Relaxed structures from a DFT study of these cases:
- tetrakis(dimethylamido)hafnium adsorbed on a full inhibitor layer of ethanol (bound by EtOH + OH* → C2H5O* + H2O; 4.1 per nm²) on amorphous TiO2 with 4.1 OH per nm²
- the reaction [C2H5O]* + Hf(NMe2)4 → NMe2* + [C2H5O]Hf(NMe2)3 (Hf(NMe2)4 = tetrakis(dimethylamido)hafnium) at a full inhibitor layer of ethanol (bound by EtOH + OH* → C2H5O* + H2O; 4.1 per nm²) on amorphous TiO2 with 4.1 OH per nm²
- tetrakis(dimethylamido)hafnium adsorbed on a full inhibitor layer of ethanol (bound by EtOH + OH* → C2H5O* + H2O; 4.1 per nm²), less one molecule per cell, on amorphous TiO2 with 4.1 OH per nm²
- the reaction O-H* + Hf(NMe2)4 → O-Hf(NMe2)3* + HNMe2 (Hf(NMe2)4 = tetrakis(dimethylamido)hafnium) at a full inhibitor layer of ethanol (bound by EtOH + OH* → C2H5O* + H2O; 4.1 per nm²), less one molecule per cell, on amorphous TiO2 with 4.1 OH per nm²
- the reaction [C2H5O]* + Hf(NMe2)4 → NMe2* + [C2H5O]Hf(NMe2)3 (Hf(NMe2)4 = tetrakis(dimethylamido)hafnium) at a full inhibitor layer of ethanol (bound by EtOH + OH* → C2H5O* + H2O; 4.1 per nm²), less one molecule per cell, on amorphous TiO2 with 4.1 OH per nm²

They can include metastable forms and reference structures, such as a clean host or a free molecule. Learned potentials proposed many of the starting structures, and made any amorphous part.

A slab (C12H31NO74Ti36), relaxed in r2SCAN+rVV10 with the first 47 atoms held:
154
Lattice="13 0 0 -6.5 11.2583 0 0 0 30" pbc="T T F"
O 7.145 3.862 6
O -3.152 5.491 6.403
O 4.19 3.112 6.476
O 3.922 0.177 6.751
Ti 8.773 4.061 6.781
O -2.293 8.465 6.923
O 9.6 2.466 7.042
Ti 5.65 3.967 7.07
Ti -2.344 6.75 7.475
Ti 3.905 1.723 7.724
O 5.365 5.664 7.66
Ti -2.189 10.043 7.885
O -0.652 6.258 7.987
Ti 9.406 1.253 8.396
O 8.118 4.448 8.43
O 4.618 8.38 8.356
O 4.009 11.092 8.418
O 5.609 2.754 8.466
O 7.615 0.843 8.588
O 2.293 1.978 8.579
O -0.467 9.516 8.633
O -3.709 9.711 8.83
Ti 5.281 6.845 9.042
O 4.681 0.531 9.054
O -3.212 6.684 9.059
O 7.301 7.459 9.077
O 1.489 4.777 9.332
O 6.505 10.214 9.357
Ti 4.756 9.804 9.48
Ti 6.247 1.338 9.596
Ti 8.244 5.801 9.605
Ti 0.101 5.889 9.558
Ti -5.105 9.102 9.731
O 9.809 2.031 9.945
O 3.756 6.204 9.909
Ti 1.299 1.832 10.098
Ti 0.307 9.35 10.187
O 2.165 9.78 10.227
O -0.526 1.768 10.281
O 6.402 5.481 10.282
O 0.693 7.411 10.531
Ti 2.87 4.807 10.566
O -1.097 5.112 10.661
O 4.293 3.589 10.766
O 5.373 8.192 10.752
O -0.17 11.157 10.923
O 1.778 0.325 10.963
O 6.798 2.59 11.05
O 8.907 5.025 11.147
Ti 10.989 1.399 11.189
O 1.799 3.081 11.328
O -1.364 8.972 11.303
O 4.398 10.711 11.271
Ti 5.808 4.263 11.441
O -4.394 8.735 11.43
Ti -2.447 4.917 11.82
Ti 2.666 10.095 11.947
O 10.703 3.038 12.14
O 1.997 5.454 12.131
O 8.792 0.702 12.168
Ti -2.833 8.591 12.293
O 4.722 5.636 12.4
Ti 1.484 7.274 12.385
Ti 5.058 7.55 12.381
O 3.146 8.172 12.437
O 0.942 9.399 12.426
O -2.469 6.747 12.509
Ti 7.478 1.84 12.649
Ti 2.199 0.142 12.722
Ti -0.712 10.463 12.652
O -2.681 10.571 12.755
O 6.836 7.05 12.965
O 11.931 1.183 13.072
Ti 1.878 3.498 13.19
O 6.376 3.928 13.297
O 6.192 0.836 13.371
O 2.257 1.716 13.531
O 5.472 8.996 13.566
O -5.538 10.373 13.588
O -2.243 4.723 13.794
Ti -1.445 2.958 13.866
O 0.586 7.058 13.854
O 0.268 3.58 13.974
Ti 7.375 8.404 13.968
Ti 5.472 10.845 13.994
O 8.412 2.603 14.105
O -3.698 8.19 14.071
O -1.052 9.263 14.097
Ti 4.782 4.993 14.225
O 3.533 10.628 14.176
O 3.243 4.086 14.264
Ti -2.955 6.406 14.346
O 4.432 6.691 14.784
O 8.516 5.649 14.932
Ti 7.493 4.144 14.982
Ti -0.16 8.256 15.246
O 10.819 2.396 15.402
O -1.541 6.66 15.544
H 5.077 0.326 15.58
O 7.824 0.38 15.634
O 6.036 11.248 15.623
O 5.905 4.558 15.672
O 6.903 8.113 15.7
O 1.493 8.913 15.664
Ti 9.076 1.885 15.778
H -0.493 4.914 15.827
Ti 2.81 10.133 15.78
H 1.617 1.727 15.854
H 5.611 1.971 15.954
H -5.097 10.528 16.06
Ti 5.191 7.695 16.152
C 5.542 0.952 16.339
C -0.918 5.716 16.435
O 8.243 3.248 16.51
O 4.115 9.124 16.526
H -2.7 9.823 16.475
C -5.859 11.179 16.503
C 6.892 0.409 16.746
C 1.218 1.295 16.771
O -0.96 8.8 16.828
H -0.09 6.24 16.933
O 9.746 0.431 17.018
H 10.254 4.712 16.987
H -2.909 8.146 16.965
C -2.305 9.047 17.148
H 0.289 10.645 17.121
H 4.895 0.977 17.22
H 0.465 1.974 17.177
H 6.798 10.694 17.424
H 2.034 1.209 17.494
C -1.897 5.206 17.465
H 7.316 1.017 17.555
H 11.554 1.199 17.601
H 3.154 6.677 17.677
N 5.252 6.67 17.716
H 7.32 6.428 17.882
C 10.746 0.597 18.02
H -1.402 4.473 18.106
H 3.887 5.104 18.056
H -2.266 6.022 18.088
H 6.378 4.964 18.211
C 3.979 6.189 18.207
C 6.401 6.054 18.337
H 4.641 10.866 18.265
C -2.449 9.469 18.596
H -3.499 9.67 18.827
H -1.871 10.373 18.797
H 9.744 2.255 18.975
C 10.145 1.272 19.235
H 3.855 6.402 19.278
H -2.093 8.683 19.265
H 6.428 6.279 19.413
H 9.336 0.672 19.655
H 10.908 1.409 20.005

A molecule (C8H23HfN3O), relaxed in r2SCAN+rVV10:
36
C8H23HfN3O
C 1.905 0.14 -3.212
C 2.633 0.272 -1.887
O 1.742 0.293 -0.811
H 1.232 0.986 -3.364
H 1.311 -0.776 -3.23
H 2.613 0.11 -4.043
H 3.334 -0.564 -1.761
H 3.229 1.194 -1.877
Hf 0.131 0.054 0.237
C 0.058 -1.627 2.926
N 0.321 -1.512 1.51
C 0.895 -2.725 0.96
H 0.974 -1.855 3.493
H -0.355 -0.694 3.312
H -0.661 -2.432 3.139
H 0.217 -3.584 1.073
H 1.847 -2.988 1.445
H 1.096 -2.61 -0.112
C 0.799 2.464 1.923
N -0.29 1.726 1.314
C -1.565 2.377 1.518
H 1.757 1.967 1.74
H 0.673 2.546 3.013
H 0.877 3.486 1.523
H -1.811 2.459 2.587
H -1.572 3.398 1.107
H -2.364 1.811 1.033
C -1.779 0.63 -1.944
N -1.48 -0.356 -0.924
C -2.364 -1.496 -0.99
H -1.099 1.488 -1.869
H -1.677 0.22 -2.961
H -2.802 1.021 -1.845
H -2.106 -2.219 -0.214
H -3.414 -1.202 -0.844
H -2.305 -2.003 -1.965

A slab (C18H50HfN4O75Ti36), relaxed in r2SCAN+rVV10 with the first 47 atoms held:
184
Lattice="13 0 0 -6.5 11.2583 0 0 0 30" pbc="T T F"
O 7.145 3.862 6
O -3.152 5.491 6.403
O 4.19 3.112 6.476
O 3.922 0.177 6.751
Ti 8.773 4.061 6.781
O -2.293 8.465 6.923
O 9.6 2.466 7.042
Ti 5.65 3.967 7.07
Ti -2.344 6.75 7.475
Ti 3.905 1.723 7.724
O 5.365 5.664 7.66
Ti -2.189 10.043 7.885
O -0.652 6.258 7.987
Ti 9.406 1.253 8.396
O 8.118 4.448 8.43
O 4.618 8.38 8.356
O 4.009 11.092 8.418
O 5.609 2.754 8.466
O 7.615 0.843 8.588
O 2.293 1.978 8.579
O -0.467 9.516 8.633
O -3.709 9.711 8.83
Ti 5.281 6.845 9.042
O 4.681 0.531 9.054
O -3.212 6.684 9.059
O 7.301 7.459 9.077
O 1.489 4.777 9.332
O 6.505 10.214 9.357
Ti 4.756 9.804 9.48
Ti 6.247 1.338 9.596
Ti 8.244 5.801 9.605
Ti 0.101 5.889 9.558
Ti -5.105 9.102 9.731
O 9.809 2.031 9.945
O 3.756 6.204 9.909
Ti 1.299 1.832 10.098
Ti 0.307 9.35 10.187
O 2.165 9.78 10.227
O -0.526 1.768 10.281
O 6.402 5.481 10.282
O 0.693 7.411 10.531
Ti 2.87 4.807 10.566
O -1.097 5.112 10.661
O 4.293 3.589 10.766
O 5.373 8.192 10.752
O -0.17 11.157 10.923
O 1.778 0.325 10.963
O 6.776 2.595 11.104
Ti 10.992 1.403 11.191
O 8.92 5.045 11.155
O 4.391 10.724 11.247
O 1.798 3.075 11.332
O -1.379 8.968 11.302
O -4.406 8.702 11.431
Ti 5.783 4.29 11.465
Ti -2.435 4.93 11.836
Ti 2.695 10.047 11.951
O 1.961 5.45 12.11
O 8.827 0.685 12.192
O 10.695 3.043 12.16
Ti -2.858 8.574 12.312
O 4.658 5.638 12.363
Ti 1.457 7.259 12.374
Ti 5.065 7.568 12.382
O 3.133 8.16 12.419
O 0.941 9.403 12.42
O -2.434 6.747 12.544
Ti 7.513 1.795 12.636
Ti -0.741 10.423 12.626
Ti 2.197 0.157 12.738
O -2.696 10.561 12.748
O 6.778 6.967 13.019
O 11.956 1.192 13.057
Ti 1.869 3.487 13.186
O 6.256 0.761 13.439
O 6.287 4.029 13.409
O 5.558 9.06 13.39
O 2.279 1.728 13.565
O -5.486 10.392 13.65
O -2.177 4.741 13.812
O 0.498 7.028 13.799
Ti -1.452 2.956 13.878
O 0.272 3.556 14.006
Ti 7.334 8.363 13.996
Ti 5.528 10.858 13.979
O 8.317 2.646 14.096
O -3.712 8.15 14.08
O -1.062 9.24 14.063
O 3.615 10.523 14.11
O 3.275 4.13 14.17
Ti 4.774 5.107 14.193
Ti -2.896 6.412 14.398
O 4.409 6.819 14.695
H 7.175 0.312 14.77
Ti 7.435 4.206 15.03
O 8.601 5.599 14.983
Ti -0.126 8.277 15.224
O 10.701 2.346 15.349
O 7.905 0.29 15.424
O 1.613 8.805 15.5
O 12.535 0.05 15.619
O 6.747 8.07 15.628
O -1.56 6.794 15.687
Ti 2.847 10.071 15.696
Ti 8.975 1.857 15.769
O 5.905 4.886 15.818
H 4.179 2.895 15.87
H -4.952 11.059 15.895
H 5.473 1.698 16.073
H 1.079 2.225 16.115
H 3.004 4.655 16.239
H 1.994 6.1 16.223
Ti 5.036 7.531 16.318
H -0.166 4.643 16.422
C 0.67 0.138 16.46
O 8.065 3.196 16.49
O 4.187 9.094 16.524
C 4.645 2.222 16.585
H -1.864 4.192 16.634
H -2.816 8.898 16.593
H -2.175 10.537 16.691
H 3.897 1.446 16.816
O -0.764 9.072 16.75
C 2.651 5.478 16.853
O 9.593 0.355 16.981
C 0.866 1.557 16.952
C -1.059 4.811 17.027
C -1.437 6.266 17.036
C -2.056 9.521 17.088
H -5.973 10.698 17.292
N 3.751 6.242 17.43
H -0.025 1.922 17.467
H -0.68 6.87 17.54
H 1.71 1.597 17.644
H 8.394 5.76 17.605
H -2.384 6.44 17.551
H 2.04 5.04 17.655
H 11.495 0.308 17.76
N 5.085 2.895 17.78
H 7.707 8.237 17.849
O 6.039 7.033 17.944
C 10.467 0.409 18.108
H -0.85 4.491 18.051
H 2.395 7.751 18.064
H 10.543 2.56 18.246
Hf 5.502 4.871 18.246
H 6.37 1.286 18.286
H 9.288 4.435 18.353
C 3.161 7.084 18.484
C 8.59 5.259 18.558
C 6.984 7.878 18.592
C -2.266 9.513 18.589
H 5.689 9.605 18.583
C 5.563 1.899 18.722
H 3.735 10.807 18.742
H -3.243 9.942 18.833
C 10.262 1.702 18.861
H 4.755 1.208 19.012
H 3.916 7.696 18.974
H -2.233 8.496 18.988
H -1.496 10.104 19.086
H 9.217 1.815 19.154
N 7.372 4.789 19.168
H 9.127 5.976 19.208
H 2.688 6.455 19.248
H 7.514 7.275 19.33
C 6.303 9.042 19.285
H 5.946 2.36 19.633
H 3.214 3.206 19.602
H 7.054 9.714 19.709
H 10.881 1.722 19.761
N 4.521 4.776 20.036
H 5.662 8.695 20.098
H 8.404 3.446 20.442
C 3.424 3.913 20.405
C 7.666 4.262 20.481
H 2.503 4.484 20.61
H 5.661 6.355 20.825
H 6.766 3.88 20.961
H 8.097 5.037 21.14
C 4.802 5.73 21.087
H 3.648 3.343 21.321
H 3.946 6.395 21.285
H 5.041 5.225 22.036

A slab (C18H50HfN4O75Ti36), relaxed in r2SCAN+rVV10 with the first 47 atoms held:
184
Lattice="13 0 0 -6.5 11.2583 0 0 0 30" pbc="T T F"
O 7.145 3.862 6
O -3.152 5.491 6.403
O 4.19 3.112 6.476
O 3.922 0.177 6.751
Ti 8.773 4.061 6.781
O -2.293 8.465 6.923
O 9.6 2.466 7.042
Ti 5.65 3.967 7.07
Ti -2.344 6.75 7.475
Ti 3.905 1.723 7.724
O 5.365 5.664 7.66
Ti -2.189 10.043 7.885
O -0.652 6.258 7.987
Ti 9.406 1.253 8.396
O 8.118 4.448 8.43
O 4.618 8.38 8.356
O 4.009 11.092 8.418
O 5.609 2.754 8.466
O 7.615 0.843 8.588
O 2.293 1.978 8.579
O -0.467 9.516 8.633
O -3.709 9.711 8.83
Ti 5.281 6.845 9.042
O 4.681 0.531 9.054
O -3.212 6.684 9.059
O 7.301 7.459 9.077
O 1.489 4.777 9.332
O 6.505 10.214 9.357
Ti 4.756 9.804 9.48
Ti 6.247 1.338 9.596
Ti 8.244 5.801 9.605
Ti 0.101 5.889 9.558
Ti -5.105 9.102 9.731
O 9.809 2.031 9.945
O 3.756 6.204 9.909
Ti 1.299 1.832 10.098
Ti 0.307 9.35 10.187
O 2.165 9.78 10.227
O -0.526 1.768 10.281
O 6.402 5.481 10.282
O 0.693 7.411 10.531
Ti 2.87 4.807 10.566
O -1.097 5.112 10.661
O 4.293 3.589 10.766
O 5.373 8.192 10.752
O -0.17 11.157 10.923
O 1.778 0.325 10.963
O 6.783 2.599 11.097
O 8.905 5.019 11.144
Ti 10.991 1.399 11.191
O 4.399 10.72 11.247
O 1.796 3.079 11.329
O -4.447 8.719 11.435
O -1.353 8.96 11.354
Ti 5.786 4.287 11.462
Ti -2.445 4.904 11.814
Ti 2.701 10.046 11.945
O 1.967 5.458 12.113
O 8.839 0.676 12.185
O 10.686 3.032 12.163
Ti -2.888 8.569 12.275
O 4.671 5.645 12.363
Ti 1.463 7.268 12.378
Ti 5.079 7.574 12.387
O 3.139 8.161 12.419
O 0.95 9.389 12.414
O -2.477 6.744 12.483
Ti 7.524 1.792 12.623
Ti 2.228 0.153 12.735
Ti -0.716 10.404 12.679
O -2.675 10.517 12.792
O 6.797 6.982 12.998
O 11.97 1.209 13.061
Ti 1.88 3.49 13.182
O 6.268 0.777 13.427
O 6.286 4.021 13.401
O 5.578 9.072 13.387
O 2.306 1.726 13.548
O -5.465 10.409 13.654
O -2.157 4.755 13.774
O 0.5 7.04 13.814
Ti -1.433 2.974 13.882
O 0.292 3.569 14.019
O -3.686 8.181 14.044
Ti 7.348 8.378 13.981
Ti 5.558 10.877 13.977
O 8.339 2.637 14.083
O 3.657 10.553 14.124
O 3.287 4.131 14.151
Ti 4.783 5.115 14.191
Ti -2.924 6.414 14.327
O -0.893 9.398 14.267
O 4.446 6.831 14.695
H 7.217 0.275 14.805
O 8.559 5.602 14.902
Ti 7.434 4.195 15.01
Ti -0.022 8.241 15.289
O 10.735 2.447 15.384
O 1.737 8.799 15.412
O 7.942 0.28 15.459
O 12.547 0.074 15.621
O -1.609 6.805 15.592
O 6.79 8.072 15.618
Ti 2.912 10.084 15.711
Ti 9.012 1.881 15.758
H 4.29 2.843 15.824
O 5.916 4.882 15.81
H -4.969 10.957 15.943
H 5.584 1.659 16.068
H 1.225 2.153 16.097
H 2.165 5.906 16.131
H 3.245 4.521 16.294
Ti 5.089 7.526 16.329
H -0.054 4.789 16.408
H -2.426 10.366 16.417
C 0.669 0.109 16.482
O 8.081 3.199 16.48
C 4.74 2.178 16.558
H -2.521 5.242 16.591
O 4.247 9.094 16.552
H 3.994 1.397 16.775
C 2.813 5.359 16.831
C -1.775 6.018 16.796
H -3.162 8.812 16.813
C 0.948 1.524 16.944
O 9.665 0.426 16.97
O -0.43 8.699 16.998
C -0.478 5.385 17.219
C -2.635 9.672 17.233
H -6.035 10.7 17.326
H 0.073 1.957 17.429
N 3.841 6.201 17.424
H 0.238 6.149 17.521
H 2.183 4.928 17.619
H 8.456 5.754 17.633
H -2.178 6.676 17.569
H 1.779 1.524 17.654
N 5.149 2.86 17.761
H 11.489 0.123 17.861
O 6.106 7.012 17.943
H 7.705 8.304 17.854
C -1.34 9.257 17.907
H 2.411 7.667 18.008
H -3.293 10.165 17.954
C 10.545 0.626 18.073
H -0.656 4.731 18.075
H 10.75 1.7 18.159
Hf 5.564 4.838 18.241
H 6.504 1.319 18.298
H 9.327 4.376 18.317
H -0.864 10.129 18.372
C 3.19 7.03 18.451
C 8.651 5.213 18.563
C 7.026 7.878 18.601
C 5.633 1.865 18.701
H -1.535 8.531 18.709
H 5.636 9.532 18.704
H 4.855 1.114 18.919
H 3.911 7.672 18.955
N 7.432 4.746 19.167
H 9.217 5.887 19.233
H 2.721 6.392 19.209
H 3.225 10.282 19.249
C 9.907 0.097 19.338
H 7.609 7.275 19.297
C 6.304 8.975 19.361
H 8.956 0.598 19.528
H 5.928 2.318 19.648
H 3.26 3.166 19.573
H 7.03 9.671 19.791
N 4.581 4.72 20.03
H 10.566 0.265 20.193
H 8.358 3.163 20.229
H 5.709 8.559 20.177
C 3.46 3.878 20.374
C 7.749 4.067 20.403
H 2.542 4.464 20.55
H 6.844 3.768 20.931
H 5.764 6.241 20.863
H 8.336 4.714 21.077
C 4.871 5.655 21.096
H 3.651 3.315 21.302
H 4.039 6.356 21.274
H 5.056 5.133 22.047

A slab (C10H26O75Ti36), relaxed in r2SCAN+rVV10 with the first 47 atoms held:
147
Lattice="13 0 0 -6.5 11.2583 0 0 0 27.5" pbc="T T F"
O 7.145 3.862 6
O -3.152 5.491 6.403
O 4.19 3.112 6.476
O 3.922 0.177 6.751
Ti 8.773 4.061 6.781
O -2.293 8.465 6.923
O 9.6 2.466 7.042
Ti 5.65 3.967 7.069
Ti -2.344 6.75 7.476
Ti 3.905 1.723 7.724
O 5.365 5.664 7.66
Ti -2.189 10.043 7.885
O -0.652 6.258 7.987
Ti 9.406 1.253 8.396
O 8.118 4.448 8.43
O 4.618 8.38 8.356
O 4.009 11.092 8.418
O 5.609 2.754 8.466
O 7.615 0.843 8.588
O 2.293 1.978 8.579
O -0.467 9.516 8.633
O -3.709 9.711 8.83
Ti 5.281 6.845 9.042
O 4.681 0.531 9.054
O -3.212 6.684 9.059
O 7.301 7.459 9.077
O 1.489 4.777 9.332
O 6.505 10.214 9.357
Ti 4.756 9.804 9.48
Ti 6.247 1.338 9.596
Ti 8.244 5.801 9.605
Ti 0.101 5.889 9.558
Ti -5.105 9.102 9.731
O 9.809 2.031 9.945
O 3.756 6.204 9.909
Ti 1.299 1.832 10.098
Ti 0.307 9.35 10.187
O 2.165 9.78 10.227
O -0.526 1.768 10.281
O 6.402 5.481 10.282
O 0.693 7.411 10.531
Ti 2.87 4.807 10.566
O -1.097 5.112 10.661
O 4.293 3.589 10.766
O 5.373 8.192 10.752
O -0.17 11.157 10.923
O 1.778 0.325 10.963
O 6.79 2.586 11.061
O 8.907 5.024 11.146
Ti 10.99 1.406 11.192
O 1.804 3.075 11.33
O -1.358 8.963 11.329
O 4.406 10.715 11.269
O -4.421 8.72 11.429
Ti 5.801 4.27 11.451
Ti -2.446 4.92 11.821
Ti 2.684 10.07 11.953
O 1.988 5.452 12.127
O 8.802 0.701 12.162
O 10.679 3.044 12.154
Ti -2.865 8.575 12.283
O 4.699 5.624 12.399
Ti 1.461 7.262 12.374
Ti 5.055 7.536 12.371
O 3.141 8.157 12.419
O 0.944 9.394 12.417
O -2.479 6.749 12.503
Ti 7.499 1.829 12.635
Ti 2.205 0.139 12.722
Ti -0.721 10.421 12.656
O -2.682 10.544 12.767
O 6.826 7.006 12.973
O 11.947 1.21 13.052
Ti 1.88 3.484 13.193
O 6.348 3.929 13.314
O 6.268 0.778 13.438
O 2.257 1.705 13.547
O 5.499 8.981 13.514
O -5.535 10.365 13.566
O -2.197 4.75 13.794
O 0.472 7.025 13.785
Ti -1.447 2.971 13.871
Ti 5.497 10.845 13.929
O 0.273 3.579 13.974
Ti 7.353 8.376 13.962
O 8.38 2.595 14.118
O -3.703 8.194 14.054
O 3.586 10.574 14.074
Ti 4.777 4.993 14.23
O -0.986 9.323 14.176
O 3.235 4.088 14.269
Ti -2.951 6.416 14.354
H 7.2 0.342 14.845
O 4.427 6.703 14.78
O 8.534 5.638 14.932
Ti 7.482 4.147 15
Ti -0.08 8.241 15.247
O 10.789 2.425 15.401
O 1.664 8.813 15.363
O 7.903 0.321 15.523
O 12.506 0 15.572
O -1.625 6.768 15.625
O 5.905 4.612 15.682
O 6.872 8.092 15.684
Ti 2.838 10.101 15.675
Ti 9.062 1.881 15.798
H 0.413 5.039 15.851
H -5.011 10.875 15.87
H 1.166 2.078 16.006
Ti 5.162 7.667 16.176
C 0.637 0.034 16.418
H -2.335 10.725 16.428
O 8.204 3.239 16.52
O 4.164 9.143 16.496
H -3.185 9.177 16.512
H -1.996 4.971 16.586
C -1.377 5.865 16.726
C 0.088 5.496 16.786
C 0.934 1.448 16.866
O -0.521 8.799 16.919
O 9.683 0.404 16.975
H 0.71 6.371 17.002
C -2.657 9.928 17.102
H -6.057 10.626 17.267
H 0.082 1.878 17.393
H 1.799 1.448 17.532
H 0.255 4.783 17.596
H -1.702 6.371 17.639
O 5.271 6.762 17.709
H 7.09 5.803 17.779
C -1.463 9.319 17.814
H -3.351 10.347 17.835
H 4.977 11.171 17.837
C 10.583 0.488 18.076
H 10.873 1.537 18.205
C 6.193 5.936 18.394
H -0.962 10.077 18.43
H 5.735 4.95 18.516
H -1.794 8.522 18.496
H 3.153 10.159 19.18
C 3.414 11.209 19.321
H 9.006 0.511 19.548
H 7.022 7.523 19.588
C 6.546 6.551 19.73
H 10.592 0.024 20.174
H 7.24 5.903 20.269
H 5.653 6.688 20.341

A slab (C10H26O75Ti36), relaxed in r2SCAN+rVV10 with the first 47 atoms held:
147
Lattice="13 0 0 -6.5 11.2583 0 0 0 27.5" pbc="T T F"
O 7.145 3.862 6
O -3.152 5.491 6.403
O 4.19 3.112 6.476
O 3.922 0.177 6.751
Ti 8.773 4.061 6.781
O -2.293 8.465 6.923
O 9.6 2.466 7.042
Ti 5.65 3.967 7.069
Ti -2.344 6.75 7.476
Ti 3.905 1.723 7.724
O 5.365 5.664 7.66
Ti -2.189 10.043 7.885
O -0.652 6.258 7.987
Ti 9.406 1.253 8.396
O 8.118 4.448 8.43
O 4.618 8.38 8.356
O 4.009 11.092 8.418
O 5.609 2.754 8.466
O 7.615 0.843 8.588
O 2.293 1.978 8.579
O -0.467 9.516 8.633
O -3.709 9.711 8.83
Ti 5.281 6.845 9.042
O 4.681 0.531 9.054
O -3.212 6.684 9.059
O 7.301 7.459 9.077
O 1.489 4.777 9.332
O 6.505 10.214 9.357
Ti 4.756 9.804 9.48
Ti 6.247 1.338 9.596
Ti 8.244 5.801 9.605
Ti 0.101 5.889 9.558
Ti -5.105 9.102 9.731
O 9.809 2.031 9.945
O 3.756 6.204 9.909
Ti 1.299 1.832 10.098
Ti 0.307 9.35 10.187
O 2.165 9.78 10.227
O -0.526 1.768 10.281
O 6.402 5.481 10.282
O 0.693 7.411 10.531
Ti 2.87 4.807 10.566
O -1.097 5.112 10.661
O 4.293 3.589 10.766
O 5.373 8.192 10.752
O -0.17 11.157 10.923
O 1.778 0.325 10.963
O 6.789 2.582 11.069
O 8.907 5.027 11.148
Ti 10.99 1.406 11.192
O 1.803 3.075 11.331
O -1.367 8.97 11.304
O 4.401 10.717 11.266
O -4.404 8.725 11.428
Ti 5.8 4.27 11.452
Ti -2.446 4.924 11.823
Ti 2.684 10.07 11.953
O 10.688 3.045 12.15
O 1.989 5.448 12.126
O 8.806 0.703 12.172
Ti -2.849 8.587 12.295
O 4.696 5.626 12.398
Ti 1.468 7.261 12.372
Ti 5.057 7.542 12.372
O 3.142 8.163 12.422
O 0.944 9.401 12.422
O -2.472 6.754 12.509
Ti 7.505 1.832 12.644
Ti -0.726 10.433 12.64
Ti 2.195 0.147 12.725
O -2.683 10.574 12.75
O 6.82 7.009 12.98
O 11.934 1.202 13.068
Ti 1.872 3.493 13.194
O 6.34 3.932 13.32
O 6.278 0.769 13.448
O 2.245 1.715 13.55
O 5.5 8.995 13.498
O -5.533 10.37 13.582
O -2.218 4.744 13.795
O 0.51 7.027 13.796
Ti -1.455 2.972 13.875
O 0.263 3.586 13.977
Ti 7.348 8.38 13.971
Ti 5.488 10.844 13.955
O 8.382 2.607 14.122
O -3.714 8.193 14.062
O -1.053 9.248 14.085
O 3.574 10.561 14.107
Ti 4.766 5.004 14.227
O 3.228 4.095 14.272
Ti -2.953 6.42 14.355
H 7.201 0.368 14.848
O 4.412 6.718 14.773
O 8.529 5.646 14.933
Ti 7.472 4.161 14.998
Ti -0.125 8.254 15.23
O 10.783 2.422 15.406
O 7.902 0.35 15.528
O 1.581 8.853 15.497
O -1.606 6.741 15.612
O 6.021 11.251 15.594
O 5.899 4.642 15.684
O 6.846 8.096 15.686
Ti 2.824 10.113 15.716
Ti 9.054 1.897 15.814
H 0.482 5.081 15.896
H -4.993 10.862 15.892
H 1.186 2.067 15.997
Ti 5.143 7.654 16.191
H -2.637 9.619 16.188
C 0.656 0.03 16.437
O 8.186 3.257 16.52
O 4.147 9.137 16.506
H -1.93 4.962 16.616
C -1.34 5.877 16.738
C 0.137 5.56 16.813
O -0.802 8.922 16.799
C 0.957 1.45 16.866
O 9.662 0.405 17.009
H 0.732 6.463 16.997
C -2.116 9.326 17.11
H -6.042 10.633 17.294
H 0.108 1.89 17.391
H 1.825 1.459 17.529
H 7.836 6.161 17.486
H -2.671 8.477 17.535
H -1.682 6.399 17.636
H 4.924 0.079 17.655
H 0.327 4.888 17.652
O 5.217 6.749 17.721
H 11.567 0.245 17.759
C 10.562 0.46 18.115
H 10.814 2.607 18.108
H 5.811 4.839 18.122
C -2.089 10.48 18.093
H -3.109 10.777 18.351
C 5.967 5.849 18.511
C 7.441 6.197 18.502
C 10.494 1.814 18.789
H 3.773 10.925 18.81
H 7.604 7.201 18.9
H -1.568 10.195 19.008
H 9.478 2.033 19.125
H 7.996 5.482 19.113
H 5.563 5.896 19.529
H 11.155 1.831 19.658
